Relaxed point defects in K2TaVN4 (Pbca)

Each is one defect in a periodic cell, named by the atoms that it adds and removes. Nearby atoms may have rearranged, and its site needn't be the most stable one. Unless it was free, the lattice is the bulk crystal's, which may come from another functional.

N in place of one Ta atom (K32N65Ta15V16, charge +1, atomic moments summing to 0.7 μB), loosely relaxed in r2SCAN:
128
Lattice="11.5772 0 0 0 11.6415 0 0 0 16.114" pbc="T T T"
N 7.845 2.64 0.575
N 2.066 2.682 0.626
N 0.825 8.515 0.649
N 6.537 8.577 0.624
Ta 3.969 2.728 0.991
Ta 9.729 2.697 0.968
Ta 10.512 8.546 1.008
Ta 4.646 8.598 1.06
K 7.173 11.566 1.218
K 1.467 5.793 1.255
K 7.209 5.751 1.27
K 1.435 11.598 1.296
N 10.258 0.939 1.561
N 4.508 1.01 1.675
N 10.076 6.79 1.681
N 4.115 6.88 1.774
N 9.968 3.948 2.428
N 4.363 4.023 2.367
N 10.242 9.799 2.456
N 4.235 9.885 2.451
V 10.121 5.616 3.047
V 10.112 11.506 2.99
V 4.333 5.656 3.088
K 7.774 8.54 3.141
V 4.27 11.569 3.091
K 6.769 2.681 3.174
K 0.993 2.87 3.186
K 1.874 8.614 3.33
N 8.54 0.12 3.81
N 2.754 0.33 3.999
N 0.105 5.696 3.969
N 5.882 5.966 3.958
N 5.658 0.114 4.23
N 11.446 0.271 4.167
N 8.798 6.036 4.185
N 2.975 5.704 4.284
K 10.62 8.524 4.926
K 4.897 8.564 4.86
K 9.82 2.665 4.962
K 3.815 2.857 5.03
V 7.245 11.457 5.023
V 1.356 0.223 5.148
V 7.266 5.67 5.065
V 1.416 5.576 5.183
N 7.285 3.957 5.603
N 7.328 9.765 5.631
N 1.42 10.247 6.004
N 1.278 3.979 6.074
N 1.269 7.026 6.235
N 1.4 1.613 6.314
N 7.507 0.944 6.403
N 7.101 6.753 6.502
K 10.12 5.737 6.834
K 4.404 5.841 6.846
K 4.327 11.574 6.811
K 10.143 11.549 6.862
Ta 7.032 2.694 7.034
N 1.089 2.871 6.987
Ta 7.622 8.519 7.081
Ta 1.808 8.695 7.091
N 11.298 2.833 7.439
N 3.713 8.565 7.398
N 9.515 8.467 7.47
N 5.161 2.638 7.566
N 2.021 3.047 8.071
N 8.21 3.077 8.51
N 0.838 8.817 8.747
N 6.602 8.957 8.669
Ta 3.817 3.024 8.86
Ta 10.108 3.079 8.973
Ta 4.701 8.885 9.037
K 1.375 0.18 9.064
K 1.416 5.865 9.13
Ta 10.509 8.846 9.09
K 7.327 0.008 9.264
K 7.211 5.791 9.305
N 4.235 4.751 9.608
N 4.118 10.586 9.71
N 10.025 10.617 9.659
N 10.441 4.781 9.771
N 3.896 1.779 10.336
N 10.422 1.781 10.354
N 4.37 7.564 10.407
N 10.112 7.61 10.516
V 4.255 0.146 11.038
V 10.247 0.121 11.035
K 6.692 2.991 11.035
V 4.242 5.887 11.028
V 10.107 5.929 11.137
K 1.131 3.178 11.217
K 1.952 8.935 11.232
K 7.711 8.91 11.252
N 5.901 0.04 11.79
N 8.514 5.588 11.917
N 2.71 5.672 11.936
N 0.149 11.362 11.97
N 8.812 11.63 12.116
N 5.619 5.538 12.152
N 3.058 11.414 12.319
N 11.387 5.696 12.366
K 9.667 3.02 12.858
K 3.887 3.073 12.914
K 4.782 8.92 12.912
V 7.246 0.182 12.987
K 10.625 8.862 12.979
V 1.475 0.12 13.127
V 7.152 5.891 13.061
V 1.41 5.973 13.148
N 7.19 1.837 13.649
N 1.396 1.834 13.669
N 7.195 7.577 13.7
N 1.495 7.667 13.726
N 7.091 10.596 14.323
N 1.615 4.836 14.533
N 7.331 4.826 14.501
N 1.291 10.695 14.566
K 10.117 0.028 14.825
K 4.395 0.037 14.902
K 10.028 5.828 14.908
K 4.323 5.889 14.906
Ta 1.074 3.08 15.121
Ta 6.84 3.066 15.091
Ta 1.81 8.931 15.15
Ta 7.547 8.881 15.096
N 4.944 3.076 15.471
N 10.751 3.126 15.495
N 3.7 8.949 15.527
N 9.438 8.898 15.535

N in place of one Ta atom (K32N65Ta15V16, charge -1, atomic moments summing to 0.7 μB), loosely relaxed in r2SCAN:
128
Lattice="11.5772 0 0 0 11.6415 0 0 0 16.114" pbc="T T T"
N 2.12 2.53 0.486
N 0.79 8.534 0.614
N 7.898 2.855 0.721
N 6.555 8.575 0.659
Ta 3.998 2.661 0.954
Ta 9.819 2.813 1.004
Ta 4.646 8.566 0.995
Ta 10.473 8.652 1.02
K 1.526 5.78 1.162
K 7.224 5.782 1.227
K 7.283 11.637 1.215
K 1.422 11.529 1.281
N 9.821 6.929 1.548
N 4.59 0.95 1.624
N 4.22 6.822 1.628
N 10.294 1.057 1.66
N 10.34 4.13 2.29
N 4.203 3.939 2.375
N 4.182 9.834 2.407
N 10.224 9.907 2.491
V 10.212 5.818 2.939
V 4.386 5.627 3.016
V 4.33 11.502 3.033
K 1.135 2.813 3.066
V 10.137 11.6 3.073
K 1.884 8.545 3.235
K 7.771 8.478 3.154
K 6.695 2.688 3.286
N 0.164 6.309 3.663
N 5.987 5.813 3.844
N 8.613 0.28 3.927
N 2.789 0.348 3.954
N 3.137 5.933 4.201
N 8.903 5.968 4.184
N 5.704 11.626 4.153
N 11.507 0.317 4.265
K 10.082 2.956 4.846
K 4.932 8.506 4.837
V 1.421 5.799 4.945
V 7.346 5.627 5.028
K 10.611 8.625 4.972
V 1.463 0.035 5.084
K 3.692 2.983 5.089
V 7.278 11.448 5.069
N 1.135 4.251 5.447
N 7.459 9.748 5.615
N 7.359 3.974 5.692
N 1.505 10.038 5.714
N 7.09 6.783 6.405
N 1.303 6.99 6.385
N 7.273 0.851 6.49
N 1.793 1.204 6.65
K 10.222 5.62 6.815
K 4.44 5.841 6.778
K 4.507 11.633 6.805
K 10.078 0.046 6.907
Ta 7.674 8.486 7.07
Ta 1.868 8.655 7.063
Ta 7.306 2.704 7.156
N 1.551 2.177 7.382
N 9.423 2.645 7.37
N 3.779 8.573 7.39
N 5.219 2.717 7.49
N 9.548 8.345 7.504
N 2.14 2.795 8.306
N 6.641 8.894 8.67
N 0.875 9.016 8.688
Ta 4.093 3.042 8.949
K 1.383 5.69 8.964
Ta 4.746 8.917 9.026
N 7.494 3.165 9.139
Ta 10.565 8.849 9.073
Ta 9.391 3.085 9.187
K 7.247 0.015 9.342
K 7.06 5.873 9.326
K 1.53 11.637 9.365
N 10.269 4.817 9.641
N 4.275 4.863 9.564
N 9.932 10.571 9.657
N 4.291 10.681 9.656
N 10.08 1.702 10.433
N 4.335 7.662 10.437
N 4.222 1.852 10.457
N 10.344 7.616 10.546
K 0.931 3.07 11.05
V 4.226 5.97 11.011
V 10.146 0.047 11.054
V 4.376 0.158 11.067
V 10.125 5.904 11.051
K 1.893 8.777 11.249
K 7.793 8.818 11.215
K 6.564 3.013 11.553
N 8.492 5.721 11.832
N 5.94 0.006 11.93
N 2.662 5.715 11.868
N 0.167 11.38 11.852
N 5.587 5.675 12.166
N 3.047 11.423 12.22
N 11.368 5.459 12.298
N 8.836 11.346 12.276
K 9.662 3.092 12.906
K 3.747 3.161 12.938
K 4.866 8.934 12.916
V 1.464 0.087 13.034
V 7.181 5.94 13.024
K 10.56 8.946 12.994
V 7.3 0.084 13.124
V 1.346 5.887 13.091
N 1.351 1.803 13.569
N 1.317 7.572 13.736
N 7.285 7.578 13.763
N 7.407 1.701 13.885
N 7.394 4.735 14.349
N 6.938 10.559 14.439
N 1.67 4.767 14.471
N 1.286 10.63 14.459
K 4.324 0.019 14.86
K 10.19 0.14 14.862
K 4.333 5.866 14.856
K 10.06 5.876 14.914
Ta 1.076 3.023 15.045
Ta 1.767 8.871 15.097
Ta 6.933 3.06 15.169
Ta 7.57 8.901 15.156
N 5.023 3.078 15.465
N 10.762 3.097 15.451
N 3.67 8.856 15.451
N 9.452 9.124 15.555

N in place of one Ta atom (K32N65Ta15V16, charge -3, atomic moments summing to 0.8 μB), loosely relaxed in r2SCAN:
128
Lattice="11.5772 0 0 0 11.6415 0 0 0 16.114" pbc="T T T"
N 2.064 2.54 0.487
N 0.85 8.525 0.535
N 7.816 2.87 0.748
N 6.678 8.54 0.651
Ta 10.523 8.599 0.922
Ta 3.939 2.719 0.965
Ta 4.772 8.587 1.017
Ta 9.732 2.87 1.083
K 1.531 5.803 1.232
K 7.25 0.038 1.29
K 7.243 5.823 1.307
K 1.4 11.55 1.278
N 9.87 6.89 1.485
N 4.565 1.013 1.593
N 4.288 6.842 1.64
N 10.248 1.139 1.75
N 10.248 9.91 2.317
N 4.078 3.968 2.422
N 10.22 4.164 2.411
N 4.439 9.857 2.435
V 4.352 5.654 3.046
V 10.172 5.895 2.965
V 4.368 11.573 3.037
K 1.08 2.697 3.06
K 1.969 8.591 3.096
V 10.143 11.549 3.072
K 7.781 8.706 3.175
K 6.605 2.812 3.339
N 0.131 6.413 3.662
N 2.8 0.254 3.833
N 8.59 0.039 3.936
N 5.944 5.749 3.89
N 5.69 0.25 4.218
N 11.481 0.179 4.247
N 3.103 6.076 4.202
N 8.839 6.227 4.156
K 10.134 2.87 4.854
V 1.383 5.846 4.92
K 4.783 8.478 4.866
K 10.602 8.73 4.921
V 7.349 5.706 5.036
K 3.547 2.832 5.138
V 1.499 11.522 5.061
V 7.226 11.509 5.115
N 1.124 4.255 5.309
N 7.584 4.062 5.646
N 1.58 9.791 5.554
N 7.114 9.807 5.684
N 7.442 0.942 6.519
N 1.733 0.952 6.489
N 1.224 6.846 6.482
N 7.02 6.8 6.461
K 4.385 5.772 6.848
K 10.027 5.805 6.809
K 4.498 11.561 6.853
K 10.29 0.242 6.997
Ta 1.803 8.573 7.039
Ta 7.38 2.803 7.13
Ta 7.529 8.545 7.085
N 5.356 2.878 7.293
N 1.48 1.841 7.422
N 9.588 2.827 7.407
N 3.709 8.54 7.448
N 9.424 8.526 7.43
K 1.037 4.561 8.011
N 2.515 2.254 8.186
N 0.725 9.157 8.551
N 6.587 8.914 8.747
Ta 4.244 2.807 8.827
Ta 10.449 8.968 9.015
N 7.538 3.221 9.115
Ta 4.69 8.783 9.087
Ta 9.436 3.173 9.219
K 7.245 0.089 9.338
K 7.008 5.897 9.398
K 1.61 11.576 9.458
N 4.184 4.535 9.734
N 10.305 4.899 9.685
N 9.862 10.667 9.711
N 4.103 10.366 9.991
N 4.739 1.511 10.181
N 4.329 7.359 10.328
N 10.155 1.788 10.459
N 10.26 7.713 10.481
K 1.737 8.28 10.932
K 1.017 3.282 11.036
V 4.472 0.048 11.142
V 10.186 0.14 11.091
V 4.206 5.736 11.053
V 10.132 6.016 11.063
K 7.795 8.978 11.263
K 6.597 3.031 11.501
N 8.524 5.769 11.892
N 0.22 11.403 11.852
N 2.71 5.554 12.04
N 5.984 11.368 12.081
N 5.623 5.569 12.191
N 3.085 0.226 12.291
N 11.407 5.707 12.32
N 8.898 11.514 12.359
K 4.696 8.771 12.816
K 3.767 2.978 12.932
K 9.672 3.096 12.945
K 10.718 8.991 12.932
V 7.164 5.975 13.049
V 1.461 0.236 13.053
V 7.334 0.123 13.209
V 1.393 5.958 13.176
N 1.166 1.947 13.566
N 1.576 7.694 13.654
N 7.145 7.669 13.684
N 7.247 1.804 13.852
N 7.398 4.846 14.448
N 1.388 10.743 14.478
N 1.526 4.899 14.628
N 7.16 10.688 14.634
K 4.436 0.023 14.889
K 4.311 5.902 14.866
K 10.045 5.897 14.879
K 10.191 0.099 14.993
Ta 0.986 3.105 15.099
Ta 7.62 8.898 15.12
Ta 1.883 8.964 15.077
Ta 6.872 3.148 15.188
N 9.536 8.965 15.411
N 4.964 3.2 15.493
N 10.684 3.162 15.539
N 3.771 8.967 15.5

N in place of one V atom (K32N65Ta16V15, charge -2), loosely relaxed in r2SCAN:
128
Lattice="11.5772 0 0 0 11.6415 0 0 0 16.114" pbc="T T T"
N 7.801 2.647 0.618
N 2.043 2.978 0.582
N 6.57 8.499 0.622
N 0.841 8.662 0.7
Ta 4.662 8.511 0.926
Ta 9.694 2.693 1.012
Ta 3.932 2.841 0.964
Ta 10.518 8.602 1.048
K 1.425 11.619 1.097
K 1.494 5.829 1.202
K 7.199 5.757 1.174
K 7.134 11.582 1.252
N 10.28 0.953 1.62
N 4.363 1.057 1.591
N 10.017 6.82 1.615
N 4.134 6.836 1.701
N 4.286 9.881 2.256
N 4.364 4.031 2.43
N 10.051 3.987 2.413
N 10.168 9.799 2.52
V 10.184 5.682 3.007
V 4.245 11.528 2.962
V 10.086 11.514 3.046
V 4.399 5.707 3.068
K 0.936 2.746 3.151
K 6.734 2.717 3.176
K 7.73 8.524 3.155
K 1.961 8.557 3.198
N 2.684 0.145 3.826
N 8.484 0.186 3.807
N 0.205 5.934 3.814
N 5.991 6.05 3.852
N 5.604 0.126 4.152
N 8.896 6.028 4.212
N 11.368 0.247 4.259
N 3.092 5.973 4.278
K 4.854 8.62 4.832
K 3.849 2.712 4.882
K 9.687 2.711 4.938
K 10.603 8.48 4.931
V 7.315 5.713 5.026
V 1.378 11.524 5.042
V 7.19 11.518 5.011
V 1.493 5.681 5.055
N 7.234 4.018 5.602
N 1.409 9.829 5.63
N 7.296 9.84 5.649
N 1.432 3.997 5.672
N 1.648 0.978 6.445
N 7.444 1.028 6.383
N 1.247 6.831 6.424
N 7.134 6.816 6.435
K 4.475 5.827 6.831
K 4.312 11.586 6.817
K 10.154 5.748 6.886
K 10.111 11.612 6.888
Ta 6.922 2.766 7.045
Ta 1.154 2.725 7.108
Ta 1.799 8.578 7.054
Ta 7.622 8.563 7.081
N 5.03 2.617 7.383
N 3.697 8.562 7.375
N 10.849 2.703 7.524
N 9.51 8.495 7.501
N 7.961 3.202 8.627
N 2.191 3.132 8.683
N 6.593 8.914 8.669
N 0.847 8.979 8.693
Ta 4.115 3.103 9.024
Ta 4.671 8.915 9.037
Ta 9.841 3.129 9.128
Ta 10.53 8.938 9.096
K 1.506 5.798 9.154
K 7.242 0.079 9.256
K 1.552 0.006 9.396
N 4.815 4.821 9.44
K 7.382 5.944 9.374
N 4.253 10.714 9.623
N 9.935 10.682 9.668
N 10.438 4.798 9.861
N 4.541 1.843 10.448
N 4.263 7.664 10.398
N 10.044 1.834 10.542
N 10.254 7.703 10.541
V 4.412 5.871 10.921
V 4.455 0.156 11.039
V 10.142 0.139 11.092
K 6.849 3.197 11.208
V 10.259 6.032 11.241
K 7.742 8.925 11.214
K 1.027 3.347 11.352
K 1.732 8.148 11.376
N 2.988 5.35 11.606
N 5.988 11.383 11.912
N 0.162 11.477 11.851
N 8.651 5.714 12.013
N 5.771 5.722 12.193
N 3.073 11.632 12.194
N 8.864 11.447 12.326
N 11.538 5.9 12.491
K 3.849 2.916 12.901
K 4.862 8.895 12.854
V 1.484 0.083 13.031
K 9.594 3.134 12.956
K 10.559 9.004 13.013
V 7.262 0.129 13.111
V 7.253 5.997 13.108
N 0.792 5.983 13.549
N 7.142 1.838 13.655
N 7.33 7.704 13.725
N 1.332 1.707 13.819
N 1.215 7.202 14.024
N 1.135 4.863 14.25
N 1.322 10.406 14.274
K 3.918 5.819 14.407
N 7.419 4.811 14.511
N 7.034 10.698 14.552
K 10.238 0.085 14.873
K 4.314 11.604 14.902
K 10.017 5.887 14.956
Ta 0.965 3.148 15.065
Ta 6.831 3.098 15.098
Ta 1.74 8.707 15.09
Ta 7.596 8.95 15.149
N 3.668 8.729 15.395
N 10.666 3.025 15.504
N 4.927 3.196 15.464
N 9.487 9.035 15.585

N in place of one V atom (K32N65Ta16V15, charge -1, atomic moments summing to 0.7 μB), loosely relaxed in r2SCAN:
128
Lattice="11.5772 0 0 0 11.6415 0 0 0 16.114" pbc="T T T"
N 7.806 2.649 0.612
N 2.034 2.967 0.576
N 6.568 8.495 0.62
N 0.846 8.647 0.683
Ta 4.661 8.517 0.926
Ta 9.695 2.698 1.011
Ta 3.927 2.835 0.966
Ta 10.514 8.599 1.047
K 1.426 11.623 1.109
K 1.499 5.812 1.243
K 7.195 5.755 1.189
K 7.129 11.585 1.253
N 10.283 0.962 1.613
N 4.361 1.057 1.592
N 10.022 6.823 1.62
N 4.137 6.837 1.686
N 4.297 9.876 2.262
N 4.349 4.032 2.425
N 10.038 3.989 2.411
N 10.175 9.804 2.51
V 10.176 5.681 3.013
V 4.248 11.528 2.966
V 10.088 11.519 3.042
V 4.393 5.709 3.06
K 0.934 2.749 3.16
K 6.732 2.725 3.174
K 7.725 8.536 3.159
K 1.962 8.563 3.202
N 2.689 0.138 3.827
N 8.49 0.184 3.805
N 0.192 5.919 3.825
N 5.984 6.045 3.845
N 5.608 0.132 4.148
N 11.37 0.25 4.25
N 8.887 6.03 4.212
N 3.086 5.98 4.265
K 4.851 8.615 4.839
K 3.857 2.713 4.881
K 9.684 2.711 4.937
K 10.599 8.483 4.926
V 7.304 5.715 5.024
V 1.378 11.525 5.041
V 7.192 11.523 5.01
V 1.494 5.681 5.056
N 7.226 4.023 5.604
N 1.402 9.832 5.629
N 1.444 4.001 5.68
N 7.293 9.849 5.651
N 1.645 0.979 6.442
N 7.448 1.034 6.378
N 1.25 6.833 6.421
N 7.12 6.825 6.427
K 4.465 5.821 6.829
K 4.312 11.584 6.814
K 10.158 5.746 6.868
K 10.115 11.61 6.886
Ta 6.924 2.768 7.043
Ta 1.155 2.725 7.108
Ta 1.794 8.582 7.051
Ta 7.617 8.567 7.077
N 5.036 2.617 7.388
N 3.692 8.565 7.377
N 10.848 2.712 7.525
N 9.507 8.492 7.497
N 7.966 3.209 8.628
N 2.188 3.125 8.688
N 6.592 8.915 8.668
N 0.839 8.976 8.692
Ta 4.11 3.093 9.025
Ta 4.672 8.914 9.033
Ta 9.839 3.132 9.124
K 1.524 5.803 9.145
Ta 10.524 8.927 9.088
K 7.239 0.079 9.252
K 1.549 0.003 9.389
K 7.365 5.954 9.355
N 4.801 4.814 9.455
N 4.25 10.709 9.632
N 9.932 10.664 9.681
N 10.446 4.806 9.875
N 4.267 7.658 10.393
N 4.537 1.837 10.452
N 10.048 1.827 10.524
N 10.253 7.678 10.533
V 4.408 5.873 10.924
V 4.452 0.152 11.041
V 10.142 0.135 11.09
K 6.848 3.186 11.204
V 10.249 6.021 11.237
K 7.74 8.929 11.209
K 1.041 3.322 11.34
K 1.75 8.2 11.355
N 2.985 5.375 11.627
N 5.982 11.38 11.92
N 0.162 11.479 11.858
N 8.674 5.722 12.011
N 5.784 5.728 12.196
N 3.06 11.629 12.196
N 8.864 11.458 12.324
N 11.559 5.881 12.508
K 4.87 8.896 12.847
K 3.863 2.921 12.9
K 9.591 3.1 12.948
V 1.482 0.078 13.035
K 10.552 9.01 12.999
V 7.261 0.127 13.113
V 7.249 5.995 13.114
N 0.796 5.983 13.558
N 7.133 1.836 13.659
N 7.322 7.696 13.727
N 1.335 1.71 13.835
N 1.227 7.2 13.991
N 1.173 4.887 14.257
N 1.321 10.399 14.271
K 3.978 5.826 14.45
N 7.416 4.814 14.503
N 7.044 10.692 14.55
K 10.222 0.08 14.881
K 4.319 11.609 14.897
K 9.98 5.886 14.996
Ta 0.962 3.143 15.067
Ta 6.826 3.095 15.099
Ta 1.748 8.709 15.096
Ta 7.596 8.945 15.153
N 3.662 8.74 15.385
N 10.674 3.045 15.496
N 4.927 3.198 15.467
N 9.491 9.019 15.579

N in place of one V atom (K32N65Ta16V15, charge +1, atomic moments summing to 0.6 μB), loosely relaxed in r2SCAN:
128
Lattice="11.5772 0 0 0 11.6415 0 0 0 16.114" pbc="T T T"
N 7.927 2.706 0.571
N 2.099 2.842 0.603
N 0.87 8.477 0.574
N 6.624 8.517 0.617
Ta 4.004 2.763 0.989
Ta 9.814 2.772 0.971
Ta 4.734 8.561 1.019
Ta 10.547 8.571 0.994
K 1.456 11.589 1.093
K 7.331 5.781 1.221
K 7.217 11.626 1.217
K 1.484 5.734 1.301
N 4.47 0.988 1.571
N 10.326 1.035 1.628
N 4.18 6.82 1.624
N 9.994 6.838 1.61
N 4.387 3.999 2.415
N 10.101 4.025 2.404
N 4.376 9.821 2.424
N 10.239 9.842 2.409
V 4.395 5.692 3.021
V 10.17 5.714 3.013
V 4.295 11.522 2.994
V 10.116 11.526 3.021
K 0.96 2.703 3.168
K 6.798 2.73 3.161
K 1.946 8.544 3.16
K 7.757 8.59 3.182
N 2.714 0.181 3.803
N 5.956 6.03 3.845
N 8.529 0.129 3.858
N 0.16 6.006 3.853
N 5.619 0.178 4.168
N 11.408 0.187 4.225
N 3.053 5.945 4.197
N 8.845 6.024 4.186
K 3.82 2.73 4.881
K 9.639 2.739 4.873
K 4.83 8.559 4.893
K 10.628 8.556 4.897
V 1.474 5.689 5.042
V 7.277 5.716 5.024
V 1.422 11.518 5.021
V 7.174 11.515 5.031
N 7.223 4.03 5.625
N 1.506 9.826 5.62
N 1.376 4.011 5.667
N 7.221 9.849 5.711
N 1.638 1.003 6.41
N 7.306 1.023 6.408
N 1.293 6.83 6.433
N 7.078 6.829 6.429
K 4.351 5.763 6.786
K 10.147 5.79 6.784
K 10.05 11.589 6.775
K 4.317 11.611 6.853
Ta 6.825 2.777 7.042
Ta 1.048 2.717 7.068
Ta 1.823 8.573 7.052
Ta 7.579 8.554 7.103
N 10.728 2.625 7.422
N 4.93 2.85 7.449
N 3.711 8.491 7.449
N 9.483 8.528 7.479
N 2.011 3.081 8.715
N 7.827 3.108 8.656
N 6.558 8.841 8.735
N 0.821 9.008 8.662
Ta 9.728 3.084 9.018
Ta 3.906 3.092 9.081
Ta 4.658 8.846 9.094
Ta 10.516 8.963 9.05
K 7.243 0.045 9.237
K 7.004 5.814 9.237
K 1.512 0.073 9.301
K 1.365 5.87 9.276
N 10.209 4.866 9.526
N 4.193 10.615 9.663
N 9.968 10.709 9.659
N 4.293 4.794 9.903
N 4.342 1.764 10.409
N 10.069 1.888 10.509
N 4.188 7.609 10.536
N 10.257 7.701 10.521
V 9.973 5.977 10.943
V 4.407 0.098 11.047
V 10.163 0.195 11.061
K 6.715 3.138 11.211
K 7.753 8.965 11.215
K 0.944 3.174 11.342
V 4.169 5.976 11.255
K 1.797 8.795 11.338
N 8.342 5.683 11.769
N 5.98 11.449 11.886
N 0.19 11.55 11.851
N 11.172 5.558 12.101
N 3.073 11.488 12.234
N 2.656 5.593 12.341
N 5.522 5.79 12.35
N 8.88 11.487 12.28
K 3.908 2.923 12.939
K 9.582 3.172 12.944
K 4.889 8.939 12.953
K 10.544 9.018 12.963
V 1.497 0.026 13.057
V 7.29 0.136 13.082
V 7.202 6.001 13.073
N 2.064 5.858 13.488
N 7.186 1.83 13.666
N 7.366 7.677 13.694
N 1.441 1.636 13.916
N 1.828 7.116 13.859
N 1.269 10.267 14.193
N 1.709 4.865 14.289
N 7.426 4.833 14.432
N 7.091 10.663 14.488
K 10.266 5.941 14.776
K 4.402 0.038 14.879
K 10.23 0.1 14.869
K 4.461 5.865 15
Ta 1.15 3.137 15.075
Ta 6.9 3.099 15.091
Ta 1.893 8.674 15.073
Ta 7.644 8.932 15.132
N 5.009 3.149 15.495
N 10.849 3.196 15.477
N 3.724 8.971 15.516
N 9.536 9 15.517

K in place of one N atom (K33N63Ta16V16, charge +2), loosely relaxed in r2SCAN:
128
Lattice="11.5772 0 0 0 11.6415 0 0 0 16.114" pbc="T T T"
N 0.902 8.506 0.497
N 2.07 2.701 0.583
N 6.692 8.474 0.615
N 7.862 2.783 0.688
Ta 10.602 8.453 0.877
Ta 3.947 2.791 0.99
Ta 4.804 8.555 0.98
Ta 9.746 2.728 1.069
K 1.566 5.779 1.123
K 1.39 11.612 1.112
K 7.245 5.79 1.231
K 7.194 11.633 1.186
N 10.254 6.627 1.463
N 4.51 1.043 1.573
N 4.274 6.814 1.649
N 10.157 0.949 1.684
N 10.274 9.675 2.325
N 4.482 9.864 2.363
N 4.182 4.033 2.468
N 10.148 3.925 2.602
V 10.148 5.663 2.925
V 4.318 11.547 2.949
V 4.304 5.716 3.05
K 1.925 8.715 3.042
V 10.083 11.315 2.977
K 1.035 2.605 3.144
K 6.629 2.822 3.172
K 7.676 8.66 3.186
N 2.691 0.137 3.714
N 8.482 11.391 3.825
N 5.828 5.933 4.002
N 8.806 6.157 3.998
N 2.851 6.152 4.108
N 11.382 0.012 4.186
N 5.594 0.29 4.166
K 9.519 2.066 4.655
K 3.834 2.63 4.884
K 4.607 8.575 4.869
K 10.541 8.648 4.916
V 1.4 5.731 5.018
V 7.314 5.735 5.003
V 1.437 11.479 4.958
V 7.107 11.451 5.011
N 1.353 4.049 5.588
N 7.443 4.03 5.582
N 1.612 9.816 5.597
K 10.164 4.494 5.682
N 6.883 9.83 5.731
N 1.674 1.019 6.304
N 7.486 1.011 6.309
N 0.975 6.862 6.326
N 7.268 6.788 6.444
K 4.437 5.728 6.759
K 4.323 11.549 6.879
K 10.162 11.589 6.881
Ta 1.153 2.719 7.026
Ta 6.988 2.755 6.984
Ta 1.733 8.546 7.025
Ta 7.489 8.609 7.089
N 5.09 2.771 7.337
N 9.369 8.883 7.446
N 10.865 2.602 7.484
N 3.58 8.329 7.507
K 10.152 6.356 7.685
N 2.19 3.095 8.602
N 7.96 3.101 8.625
N 0.718 9.096 8.571
N 6.508 8.801 8.731
Ta 4.092 3.071 8.98
Ta 9.837 3.042 9.086
Ta 4.612 8.801 9.098
Ta 10.42 9.072 9.067
K 7.245 0.048 9.233
K 1.519 0.142 9.317
K 1.579 5.887 9.309
K 7.152 5.858 9.358
N 4.544 4.808 9.654
N 10.381 4.764 9.749
N 4.146 10.563 9.716
N 9.86 10.726 9.81
N 4.486 1.761 10.335
N 10.094 7.607 10.292
N 4.253 7.573 10.531
N 10.149 1.855 10.558
V 4.451 0.114 11.049
V 4.308 5.871 11.097
V 10.116 5.966 11.069
V 10.189 0.18 11.189
K 6.828 3.063 11.229
K 1.013 3.174 11.21
K 1.906 9.049 11.17
K 7.727 8.986 11.241
N 2.767 5.46 11.935
N 8.567 5.648 11.918
N 0.213 11.428 11.917
N 6.013 11.43 11.899
N 5.667 5.617 12.238
N 11.458 5.817 12.236
N 3.112 11.637 12.236
N 8.905 11.587 12.412
K 3.911 2.972 12.934
K 10.694 8.839 12.893
K 4.853 8.904 12.903
K 9.615 3.058 13.004
V 7.274 0.142 13.148
V 1.53 0.181 13.078
V 7.224 5.947 13.082
V 1.467 5.966 13.076
N 1.684 7.672 13.586
N 1.361 1.863 13.673
N 7.26 7.64 13.664
N 7.105 1.816 13.774
N 7.423 4.837 14.488
N 1.498 4.882 14.516
N 7.114 10.631 14.522
N 1.444 10.683 14.472
K 10.107 5.807 14.797
K 4.323 5.908 14.811
K 4.414 0.053 14.902
K 10.233 11.639 14.927
Ta 1.946 8.916 15.038
Ta 1.044 3.104 15.112
Ta 7.65 8.875 15.093
Ta 6.858 3.131 15.164
N 9.562 8.852 15.421
N 4.969 3.261 15.54
N 3.824 8.928 15.478
N 10.741 3.079 15.57
